Relaxed structures from a DFT study of these cases:
- an N vacancy with added S near the interface of SiO2 on Si3N4
- an N vacancy near the interface of SiO2 on Si3N4

They can include metastable forms and reference structures, such as a clean host or a free molecule. Learned potentials proposed many of the starting structures, and made any amorphous part.

A periodic cell (H11N80O75SSi97, net moment 1 μB), relaxed in r2SCAN:
264
Lattice="11.3 0 0 0 11.3 0 0.0291 0.0511 25.4063" pbc="T T T"
O 6.299 10.138 0.137
Si 6.873 8.621 0.247
N 1.793 6.465 0.336
Si 3.213 9.726 0.304
O 10.507 10.587 0.311
O 8.972 5.919 0.383
N 10.719 7.859 0.423
Si 9.629 2.249 0.674
O 4.984 5.923 0.8
N 4.183 8.362 0.818
O 11.085 2.939 0.922
N 1.67 9.264 0.864
Si 1.154 2.008 1.051
Si 6.115 4.8 1.088
N 3.772 11.144 1.084
N 8.303 3.097 1.28
Si 3.474 3.825 1.321
Si 5.506 10.911 1.279
Si 10.005 6.619 1.412
N 6.261 1.041 1.609
O 2.555 2.532 1.672
N 5.082 3.512 1.727
N 9.257 0.863 1.813
N 6.627 7.965 1.834
Si 10.616 11.123 1.875
N 11.198 5.503 1.993
Si 1.522 6.127 1.956
Si 7.772 1.595 2.064
N 0.673 0.877 2.212
N 2.711 4.958 2.331
N 7.103 5.281 2.434
Si 5.028 8.415 2.376
Si 1.299 9.187 2.563
Si 5.515 2.155 2.723
Si 8.034 3.891 2.792
N 10.976 9.765 2.844
N 5.204 10.055 2.799
N 9.148 7.108 2.904
H 10.263 9.049 2.945
Si 3.753 11.016 2.881
Si 7.392 6.923 2.956
N 1.473 7.537 3.066
N 7.075 2.545 3.404
Si 10.976 4.612 3.447
H 3.619 6.885 3.466
N 2.378 10.177 3.502
N 4.303 1.261 3.632
N 0.874 3.421 3.737
N 9.487 3.844 3.726
N 4.4 7.483 3.688
Si 0.702 1.691 3.824
Si 2.38 4.237 3.845
H 9.714 1.857 4.076
N 10.455 1.276 4.438
Si 9.655 6.713 4.541
N 11.16 5.991 4.637
N 6.821 7.372 4.586
N 2.415 5.663 4.729
Si 1.341 6.914 4.717
N 1.952 1.135 4.899
N 3.433 3.518 4.986
Si 3.518 1.855 5.104
N 8.438 5.544 5.122
Si 1.885 10.707 5.088
H 7.396 2.456 5.193
Si 5.237 7.201 5.159
Si 9.024 4.003 5.445
N 0.316 10.401 5.656
Si 10.269 0.302 5.768
N 8.048 2.7 5.95
Si 7.78 6.833 5.929
N 9.26 7.769 5.851
Si 3.307 4.978 5.957
N 4.864 5.658 6.026
N 1.849 7.693 6.206
N 3.065 10.134 6.229
H 10.879 4.948 6.335
N 8.904 10.676 6.264
H 5.543 10.671 6.409
N 10.193 4.258 6.623
N 5.056 8.268 6.555
N 4.165 1.529 6.686
Si 3.347 8.516 6.795
Si 9.282 9.078 6.888
Si 4.272 11.124 6.964
N 10.729 0.846 7.301
N 2.278 5.157 7.367
Si 5.783 5.264 7.444
N 6.997 6.545 7.407
Si 0.352 10.632 7.362
Si 7.459 2.48 7.542
N 6.054 3.536 7.655
Si 1.823 6.781 7.731
N 7.682 9.153 7.739
Si 7.966 10.887 7.741
N 6.786 0.863 7.916
Si 6.318 8.128 7.855
N 10.751 9.28 7.932
N 1.627 0.197 8.133
Si 4.666 2.543 8.093
Si 10.253 3.778 8.222
N 0.59 3.147 8.268
N 3.158 7.678 8.325
Si 0.53 1.484 8.4
N 8.924 2.701 8.484
Si 1.956 4.057 8.632
N 4.207 10.835 8.693
N 3.262 3.083 8.891
N 4.894 5.537 8.865
N 0.57 6.937 8.919
Si 5.652 0.368 9.234
N 8.869 11.145 9.18
Si 0.226 8.592 9.276
Si 2.582 10.958 9.43
Si 4.284 7.012 9.454
N 5.604 8.145 9.467
Si 9.399 1.447 9.562
N 10.209 4.848 9.561
H 5.267 4.978 9.624
N 5.088 1.853 9.72
N 1.675 9.538 9.859
N 11.076 1.261 9.957
H 9.374 4.788 10.125
N 1.706 4.832 10.164
Si 0.233 5.727 10.182
N 6.455 10.649 10.298
Si 3.555 2.291 10.429
N 2.392 0.987 10.661
Si 8.042 11.177 10.672
Si 5.84 9.148 10.837
N 8.429 1.578 10.949
N 10.868 8.671 10.854
H 8.757 7.036 11.009
N 3.855 6.511 11.059
Si 0.623 0.862 11.368
Si 2.915 5.028 11.366
Si 1.127 9.207 11.449
N 3.659 3.474 11.73
Si 9.942 7.525 11.728
N 11.134 6.236 11.807
N 4.423 9.223 11.892
O 6.985 8.76 11.954
Si 3.735 7.678 12.332
N 0.859 10.663 12.262
N 8.648 10.775 12.251
N 1.997 8.011 12.387
Si 9.06 1.195 12.467
N 10.762 1.611 12.592
O 2.2 5.422 12.788
O 5.571 4.769 12.948
Si 1.101 6.611 12.916
Si 7.354 9.974 13.017
N 6.035 11.129 13.058
Si 4.508 10.381 13.224
Si 4.508 3.554 13.287
N 9.623 8.162 13.278
O 3.148 11.272 13.346
H 10.131 9.031 13.415
O 8.027 1.731 13.611
O 5.391 2.278 13.71
N 4.677 7.124 13.772
Si 1.641 10.75 13.774
Si 6.014 5.996 13.912
O 7.474 6.753 13.857
Si 6.531 1.192 13.994
Si 0.072 1.879 14.148
O 1.149 3.075 14.21
O 0.713 6.887 14.476
Si 8.432 7.942 14.478
O 0.859 0.544 14.636
O 3.558 3.784 14.626
O 1.509 9.404 14.642
N 7.553 9.423 14.627
O 10.211 2.15 15.223
O 6.206 5.198 15.322
Si 4.401 7.812 15.334
S 4.432 9.87 15.304
Si 2.215 3.301 15.426
Si 1.455 7.99 15.429
O 6.659 0.623 15.515
O 2.913 7.382 15.797
O 9.115 7.776 15.935
Si 7.296 10.484 16.043
O 2.42 1.875 16.23
O 5.53 7.358 16.422
O 1.501 4.364 16.472
Si 6.32 5.968 16.737
Si 10.228 1.999 16.828
O 10.498 5.823 16.836
O 0.771 8.279 16.858
O 8.749 1.553 17.245
Si 9.294 6.824 17.23
O 0.095 1 17.298
O 7.816 6.139 17.341
Si 1.702 0.909 17.374
Si 0.188 4.683 17.414
O 6.384 10.043 17.369
O 10.54 3.394 17.544
O 1.96 10.586 17.487
O 5.489 5.09 17.759
Si 1.195 9.27 18.086
O 4.749 2.763 18.384
Si 8.012 1.832 18.648
O 9.653 7.554 18.647
O 2.301 1.583 18.725
O 7.342 3.306 18.664
O 11.082 9.741 18.733
Si 5.899 10.811 18.716
O 4.409 0.146 18.771
Si 5.836 3.902 18.774
O 6.835 0.797 18.888
O 0.569 5.111 18.911
Si 3.864 1.634 19.136
O 2.064 8.392 19.172
Si 9.978 8.878 19.548
O 9.115 1.519 19.776
O 8.566 9.61 19.815
O 6.041 9.88 20.041
O 5.733 4.625 20.207
O 3.825 6.563 20.189
Si 0.73 4.974 20.511
Si 2.494 7.472 20.462
O 3.941 2.124 20.674
O 1.832 3.805 20.72
O 1.312 6.442 20.939
Si 7.397 9.859 20.929
O 10.63 8.759 21.045
Si 4.821 5.627 21.087
Si 9 1.003 21.307
O 10.65 4.553 21.311
Si 3.132 3.248 21.506
O 7.707 11.333 21.577
O 10.277 0.081 21.652
O 2.886 8.457 21.701
O 3.967 4.562 21.973
O 5.773 6.564 21.975
O 8.951 2.421 22.092
O 7.31 8.707 22.061
Si 10.861 9.958 22.145
O 1.138 10.264 22.38
Si 10.049 3.559 22.489
O 2.668 2.452 22.809
Si 6.81 7.393 22.889
O 11.29 2.668 22.994
Si 2.203 9.194 22.957
O 8.079 6.453 23.274
O 10.139 9.44 23.492
Si 1.412 2.923 23.677
O 9.361 4.332 23.741
O 1.447 4.607 23.74
O 1.283 8.131 23.778
O 3.676 6.542 24.001
O 3.237 9.809 24.058
N 6.113 7.773 24.406
Si 8.324 5.354 24.453
Si 2.538 5.496 24.569
H 9.53 1.809 24.712
O 1.51 1.86 24.9
O 6.907 4.756 25.023
Si 4.697 7.164 25.138
Si 9.962 9.263 25.082
O 3.354 4.23 25.178
Si 1.073 7.982 25.37
O 8.443 8.886 25.353

A periodic cell (H11N80O75SSi97, charge +1), relaxed in HSE06:
264
Lattice="11.3 0 0 0 11.3 0 0.0291 0.0511 25.4063" pbc="T T T"
O 6.297 10.142 0.146
Si 6.867 8.626 0.255
Si 3.217 9.724 0.311
O 10.496 10.591 0.329
O 8.987 5.916 0.381
N 1.788 6.47 0.35
N 10.718 7.869 0.442
Si 9.63 2.254 0.695
O 4.99 5.917 0.803
N 4.188 8.365 0.823
O 11.083 2.947 0.941
N 1.674 9.268 0.874
Si 1.154 2.028 1.067
Si 6.122 4.795 1.092
N 3.773 11.143 1.093
N 8.298 3.098 1.296
Si 3.476 3.836 1.338
Si 5.505 10.91 1.289
Si 10.003 6.623 1.419
N 6.263 1.037 1.627
O 2.55 2.551 1.7
N 5.084 3.514 1.736
N 9.261 0.876 1.831
N 6.622 7.966 1.838
Si 10.616 11.133 1.886
N 11.196 5.514 2.01
Si 1.517 6.137 1.971
Si 7.771 1.599 2.078
N 0.673 0.887 2.22
N 2.71 4.971 2.344
N 7.104 5.283 2.437
Si 5.027 8.42 2.38
Si 1.297 9.197 2.57
Si 5.515 2.155 2.729
Si 8.029 3.894 2.802
N 5.198 10.058 2.808
N 9.141 7.113 2.905
H 10.267 9.06 2.942
N 10.978 9.777 2.856
Si 3.75 11.021 2.886
Si 7.387 6.923 2.957
N 1.465 7.548 3.077
N 7.073 2.547 3.415
Si 10.97 4.624 3.461
H 3.609 6.892 3.462
N 2.374 10.186 3.513
N 4.301 1.266 3.64
N 0.863 3.43 3.746
N 9.48 3.854 3.741
N 4.388 7.489 3.689
Si 0.697 1.7 3.825
Si 2.368 4.241 3.847
H 9.719 1.888 4.086
N 10.45 1.294 4.443
Si 9.641 6.72 4.537
N 11.148 6.002 4.65
N 6.807 7.377 4.583
N 2.398 5.667 4.734
Si 1.329 6.921 4.718
N 1.946 1.146 4.903
N 3.418 3.526 4.995
Si 3.511 1.864 5.101
N 8.425 5.557 5.119
Si 1.874 10.723 5.09
H 7.397 2.466 5.191
Si 5.224 7.203 5.153
Si 9.012 4.02 5.45
N 0.304 10.426 5.667
Si 10.259 0.32 5.768
N 9.242 7.782 5.846
Si 7.766 6.847 5.92
N 8.036 2.717 5.956
Si 3.293 4.988 5.956
N 4.848 5.668 6.026
N 1.844 7.7 6.209
N 3.045 10.147 6.244
H 10.842 4.988 6.343
N 8.894 10.693 6.263
H 5.53 10.669 6.435
N 5.04 8.276 6.549
N 10.167 4.293 6.639
N 4.155 1.537 6.69
Si 3.333 8.527 6.79
Si 9.266 9.094 6.876
Si 4.254 11.135 6.97
N 10.699 0.859 7.316
N 2.27 5.172 7.373
Si 5.77 5.278 7.435
N 6.98 6.559 7.399
Si 0.33 10.65 7.367
Si 7.442 2.5 7.542
N 6.038 3.55 7.658
Si 1.817 6.794 7.729
N 7.664 9.171 7.726
Si 7.949 10.9 7.728
Si 6.303 8.139 7.828
N 6.771 0.878 7.92
N 10.73 9.296 7.932
N 1.608 0.221 8.129
Si 4.652 2.554 8.085
Si 10.231 3.803 8.23
N 0.566 3.168 8.28
N 3.146 7.697 8.328
Si 0.512 1.506 8.395
N 8.905 2.724 8.494
Si 1.938 4.075 8.628
N 4.189 10.851 8.704
N 3.241 3.095 8.886
N 4.887 5.548 8.861
N 0.562 6.955 8.921
Si 5.635 0.386 9.227
N 8.849 11.155 9.173
Si 0.208 8.606 9.265
Si 4.278 7.022 9.434
Si 2.564 10.979 9.416
Si 9.392 1.454 9.541
N 5.599 8.154 9.452
N 10.19 4.876 9.57
H 5.273 4.996 9.618
N 5.066 1.867 9.717
N 1.657 9.558 9.847
N 11.064 1.268 9.954
H 9.367 4.793 10.148
N 1.689 4.854 10.162
Si 0.217 5.752 10.177
N 6.436 10.673 10.311
Si 3.533 2.307 10.412
N 2.378 0.997 10.667
Si 8.03 11.197 10.658
Si 5.85 9.152 10.804
N 8.429 1.585 10.944
N 10.861 8.685 10.855
N 3.855 6.517 11.048
H 8.743 7.051 11.023
Si 0.621 0.867 11.35
Si 2.901 5.044 11.348
Si 1.121 9.216 11.428
N 3.638 3.492 11.716
Si 9.929 7.548 11.732
N 11.123 6.264 11.815
O 6.981 8.762 11.94
N 4.43 9.214 11.88
N 8.648 10.788 12.241
Si 3.72 7.673 12.309
N 0.873 10.666 12.257
N 1.999 8.03 12.371
Si 9.064 1.203 12.454
N 10.765 1.597 12.586
O 2.205 5.453 12.781
O 5.554 4.778 12.945
Si 1.101 6.635 12.9
Si 7.381 9.965 12.987
Si 4.514 10.404 13.123
N 6.042 11.114 13.063
Si 4.48 3.564 13.26
N 9.569 8.213 13.277
H 10.105 9.061 13.426
O 3.175 11.262 13.363
O 8.018 1.727 13.606
O 5.374 2.28 13.641
N 4.673 7.131 13.773
Si 1.651 10.753 13.753
Si 6.519 1.221 13.95
Si 6.016 5.992 13.902
O 7.459 6.772 13.867
Si 0.067 1.853 14.143
O 1.127 3.058 14.226
O 0.722 6.942 14.46
Si 8.414 7.952 14.499
O 0.873 0.526 14.63
O 3.543 3.767 14.608
O 1.669 9.417 14.646
N 7.51 9.441 14.642
O 10.185 2.066 15.2
O 6.204 5.204 15.312
Si 4.403 7.723 15.349
S 4.454 9.86 15.316
Si 2.205 3.289 15.425
Si 1.463 8.013 15.432
O 6.56 0.623 15.481
O 2.918 7.398 15.827
Si 6.531 10.321 15.772
O 9.103 7.8 15.944
O 2.43 1.869 16.226
O 5.561 7.357 16.419
O 1.495 4.354 16.465
Si 6.354 5.946 16.737
Si 10.214 1.979 16.808
O 10.53 5.864 16.832
O 0.775 8.329 16.839
O 8.759 1.485 17.246
Si 9.314 6.84 17.237
O 0.114 1.039 17.311
O 7.843 6.134 17.322
Si 1.715 0.922 17.387
O 10.472 3.42 17.438
Si 0.171 4.673 17.395
O 6.458 10.061 17.361
O 1.965 10.598 17.492
O 5.515 5.072 17.744
Si 1.205 9.281 18.102
O 4.777 2.761 18.402
Si 8.039 1.82 18.648
O 7.366 3.292 18.641
O 9.656 7.565 18.649
O 4.443 0.145 18.74
O 2.335 1.581 18.724
O 11.092 9.734 18.746
Si 5.933 10.82 18.732
Si 5.867 3.897 18.78
O 6.855 0.796 18.899
O 0.541 5.029 18.904
Si 3.892 1.629 19.146
O 2.086 8.388 19.155
Si 9.989 8.876 19.571
O 9.13 1.519 19.782
O 8.575 9.601 19.822
O 6.067 9.861 20.021
O 5.771 4.649 20.191
O 3.841 6.567 20.19
Si 0.736 4.945 20.505
Si 2.501 7.464 20.456
O 3.952 2.101 20.684
O 1.854 3.796 20.715
O 1.312 6.426 20.879
Si 7.412 9.851 20.94
Si 4.842 5.629 21.083
O 10.635 8.758 21.061
Si 9.011 0.999 21.314
O 10.664 4.538 21.314
Si 3.147 3.237 21.51
O 7.712 11.331 21.568
O 10.279 0.069 21.656
O 2.862 8.446 21.7
O 3.999 4.546 21.946
O 5.781 6.566 21.976
O 8.97 2.414 22.096
O 7.306 8.704 22.064
Si 10.866 9.956 22.167
O 1.141 10.259 22.388
Si 10.06 3.556 22.5
O 2.676 2.459 22.817
Si 6.811 7.39 22.9
O 11.304 2.679 23.013
Si 2.2 9.187 22.969
O 8.077 6.452 23.281
O 10.142 9.447 23.51
Si 1.427 2.94 23.69
O 9.356 4.336 23.733
O 1.465 4.619 23.74
O 1.279 8.132 23.792
O 3.677 6.542 24.019
O 3.235 9.802 24.064
N 6.113 7.775 24.411
Si 8.328 5.354 24.458
Si 2.539 5.503 24.59
H 9.534 1.82 24.731
O 1.523 1.891 24.92
O 6.916 4.754 25.032
Si 4.702 7.161 25.15
Si 9.957 9.268 25.101
O 3.344 4.233 25.196
Si 1.071 7.988 25.385
O 8.438 8.888 25.361

A periodic cell (H11N80O75SSi97, net moment 1 μB), relaxed in HSE06:
264
Lattice="11.3 0 0 0 11.3 0 0.0291 0.0511 25.4063" pbc="T T T"
O 6.303 10.133 0.145
Si 6.878 8.618 0.252
Si 3.225 9.714 0.31
O 10.509 10.583 0.326
O 8.984 5.92 0.381
N 1.795 6.459 0.351
N 10.726 7.861 0.44
Si 9.637 2.243 0.692
O 5.002 5.907 0.804
N 4.197 8.355 0.82
O 11.093 2.932 0.93
N 1.683 9.257 0.874
Si 1.166 2.016 1.063
Si 6.132 4.783 1.093
N 3.782 11.132 1.092
N 8.31 3.089 1.3
Si 3.485 3.827 1.339
Si 5.512 10.9 1.29
Si 10.009 6.617 1.417
N 6.273 1.027 1.627
O 2.56 2.541 1.699
N 5.093 3.503 1.737
N 9.268 0.864 1.826
N 6.632 7.958 1.833
Si 10.626 11.125 1.884
N 11.2 5.503 2.007
Si 1.522 6.126 1.971
Si 7.781 1.59 2.08
N 0.683 0.877 2.215
N 2.717 4.962 2.341
N 7.115 5.272 2.436
Si 5.036 8.408 2.377
Si 1.306 9.188 2.571
Si 5.524 2.145 2.731
Si 8.039 3.885 2.809
N 5.206 10.047 2.806
N 9.149 7.11 2.899
H 10.274 9.051 2.941
N 10.986 9.767 2.852
Si 3.757 11.011 2.888
Si 7.395 6.913 2.953
N 1.47 7.538 3.075
N 7.082 2.536 3.416
H 3.618 6.872 3.446
Si 10.977 4.616 3.462
N 2.381 10.177 3.512
N 4.31 1.256 3.638
N 0.871 3.421 3.739
N 9.491 3.84 3.746
N 4.395 7.47 3.675
Si 0.706 1.691 3.823
Si 2.374 4.233 3.847
H 9.735 1.899 4.095
N 10.458 1.286 4.435
Si 9.651 6.715 4.53
N 11.155 5.994 4.645
N 6.81 7.364 4.571
N 2.403 5.659 4.729
Si 1.337 6.914 4.719
N 1.955 1.138 4.895
N 3.422 3.519 4.992
Si 3.518 1.856 5.102
N 8.435 5.551 5.102
Si 5.226 7.188 5.145
Si 1.88 10.715 5.093
H 7.414 2.458 5.198
Si 9.024 4.019 5.461
N 0.309 10.424 5.664
Si 10.266 0.321 5.77
N 9.247 7.778 5.831
Si 7.774 6.838 5.907
N 8.051 2.713 5.961
Si 3.291 4.981 5.96
N 4.848 5.658 6.02
N 1.848 7.694 6.204
N 3.051 10.141 6.241
N 8.9 10.694 6.254
H 10.835 5.006 6.377
H 5.528 10.663 6.438
N 5.045 8.268 6.524
N 4.16 1.534 6.684
N 10.159 4.308 6.663
Si 3.341 8.519 6.785
Si 9.273 9.093 6.864
Si 4.254 11.133 6.974
N 10.708 0.863 7.311
N 2.268 5.167 7.37
Si 5.77 5.27 7.433
N 6.987 6.543 7.376
Si 0.333 10.65 7.369
Si 7.448 2.493 7.548
N 6.042 3.545 7.645
Si 1.82 6.793 7.734
N 7.672 9.161 7.7
Si 7.955 10.895 7.728
Si 6.316 8.126 7.798
N 6.777 0.873 7.911
N 10.73 9.291 7.921
N 1.611 0.221 8.127
Si 4.652 2.554 8.085
N 0.568 3.168 8.293
Si 10.233 3.801 8.255
N 3.155 7.694 8.319
Si 0.513 1.503 8.41
N 8.906 2.718 8.506
Si 1.944 4.074 8.641
N 4.187 10.854 8.7
N 3.241 3.083 8.887
N 4.88 5.537 8.856
N 0.558 6.958 8.915
Si 5.637 0.384 9.228
N 8.856 11.141 9.17
Si 0.198 8.607 9.269
Si 4.288 7.023 9.435
N 5.633 8.121 9.397
Si 2.559 10.974 9.423
Si 9.383 1.441 9.556
N 10.202 4.875 9.591
H 5.261 4.981 9.612
N 5.079 1.874 9.701
N 1.637 9.559 9.838
N 11.055 1.26 9.959
H 9.383 4.801 10.175
N 1.711 4.877 10.159
Si 0.23 5.763 10.19
N 6.453 10.648 10.272
Si 3.547 2.296 10.427
N 2.348 1.007 10.657
Si 5.851 9.123 10.743
Si 8.036 11.162 10.666
N 10.848 8.685 10.856
N 8.422 1.552 10.951
N 3.869 6.56 11.055
H 8.748 7.037 11.05
Si 2.93 5.074 11.35
Si 0.597 0.854 11.367
Si 1.114 9.216 11.43
N 3.647 3.504 11.705
N 4.382 9.28 11.666
N 11.142 6.277 11.821
Si 9.928 7.55 11.76
O 6.924 8.745 11.931
Si 3.749 7.782 12.299
N 0.885 10.662 12.26
N 8.592 10.752 12.259
N 2.005 8.051 12.371
Si 4.424 10.89 12.382
Si 9.028 1.165 12.477
N 10.737 1.561 12.599
O 2.22 5.456 12.776
Si 1.127 6.645 12.908
O 5.464 4.864 12.956
Si 7.269 9.959 13.001
N 5.987 11.12 13.073
Si 4.464 3.592 13.268
N 9.56 8.209 13.301
O 3.202 11.14 13.426
H 10.092 9.059 13.453
O 7.989 1.724 13.606
O 5.38 2.324 13.631
N 4.694 7.295 13.77
Si 1.678 10.708 13.768
Si 5.956 6.074 13.917
O 7.444 6.776 13.891
Si 6.481 1.21 13.956
Si 0.05 1.804 14.156
O 1.056 3.057 14.257
O 0.735 6.906 14.468
Si 8.372 7.984 14.511
O 0.911 0.515 14.626
O 3.497 3.753 14.6
N 7.429 9.439 14.647
O 1.57 9.388 14.668
O 10.152 1.95 15.208
O 6.129 5.225 15.301
Si 2.166 3.292 15.428
Si 4.419 7.91 15.38
Si 1.482 7.978 15.443
O 6.55 0.643 15.485
S 4.37 9.957 15.662
O 2.947 7.388 15.791
Si 6.438 10.335 15.799
O 9.083 7.838 15.954
O 2.399 1.886 16.247
O 5.591 7.395 16.403
O 1.475 4.369 16.47
Si 6.327 5.974 16.715
Si 10.186 1.957 16.814
O 10.521 5.895 16.838
O 0.804 8.278 16.868
Si 9.286 6.855 17.224
O 8.744 1.465 17.294
O 7.833 6.118 17.288
Si 1.705 0.93 17.407
O 0.104 1.072 17.371
O 10.417 3.439 17.358
Si 0.136 4.677 17.373
O 6.643 10.15 17.41
O 1.928 10.607 17.515
O 5.514 5.106 17.757
Si 1.203 9.269 18.101
O 4.791 2.779 18.395
O 7.383 3.323 18.643
O 4.481 0.152 18.724
O 2.36 1.575 18.737
Si 8.038 1.841 18.688
O 9.614 7.559 18.66
O 11.083 9.712 18.741
Si 5.985 10.844 18.736
Si 5.878 3.919 18.768
O 0.493 4.979 18.903
O 6.844 0.855 19.027
Si 3.924 1.628 19.131
O 2.084 8.398 19.178
Si 9.978 8.866 19.567
O 9.144 1.556 19.819
O 8.586 9.619 19.849
O 6.077 9.879 20.037
O 5.779 4.646 20.197
O 3.842 6.559 20.188
Si 0.729 4.924 20.493
Si 2.5 7.452 20.45
O 3.976 2.104 20.675
O 1.853 3.783 20.713
O 1.31 6.407 20.858
Si 7.415 9.858 20.954
Si 4.844 5.624 21.077
O 10.637 8.746 21.059
Si 9.02 0.998 21.335
O 10.668 4.524 21.33
Si 3.156 3.229 21.495
O 7.731 11.325 21.61
O 10.295 0.067 21.663
O 2.867 8.415 21.711
O 3.996 4.544 21.943
O 5.776 6.562 21.98
O 8.975 2.4 22.143
O 7.311 8.7 22.073
Si 10.872 9.945 22.157
O 1.149 10.244 22.385
Si 10.07 3.545 22.516
O 2.689 2.45 22.807
Si 6.815 7.383 22.895
O 11.315 2.668 23.026
Si 2.206 9.171 22.967
O 8.077 6.437 23.276
O 10.153 9.437 23.507
Si 1.445 2.929 23.686
O 1.478 4.608 23.744
O 9.377 4.334 23.751
O 1.285 8.12 23.795
O 3.687 6.533 24.023
O 3.24 9.79 24.063
N 6.124 7.765 24.413
Si 8.334 5.347 24.458
Si 2.55 5.494 24.591
H 9.532 1.81 24.729
O 1.547 1.881 24.918
O 6.925 4.74 25.032
Si 9.968 9.262 25.096
O 3.358 4.225 25.197
Si 4.714 7.152 25.151
Si 1.08 7.978 25.386
O 8.448 8.888 25.361
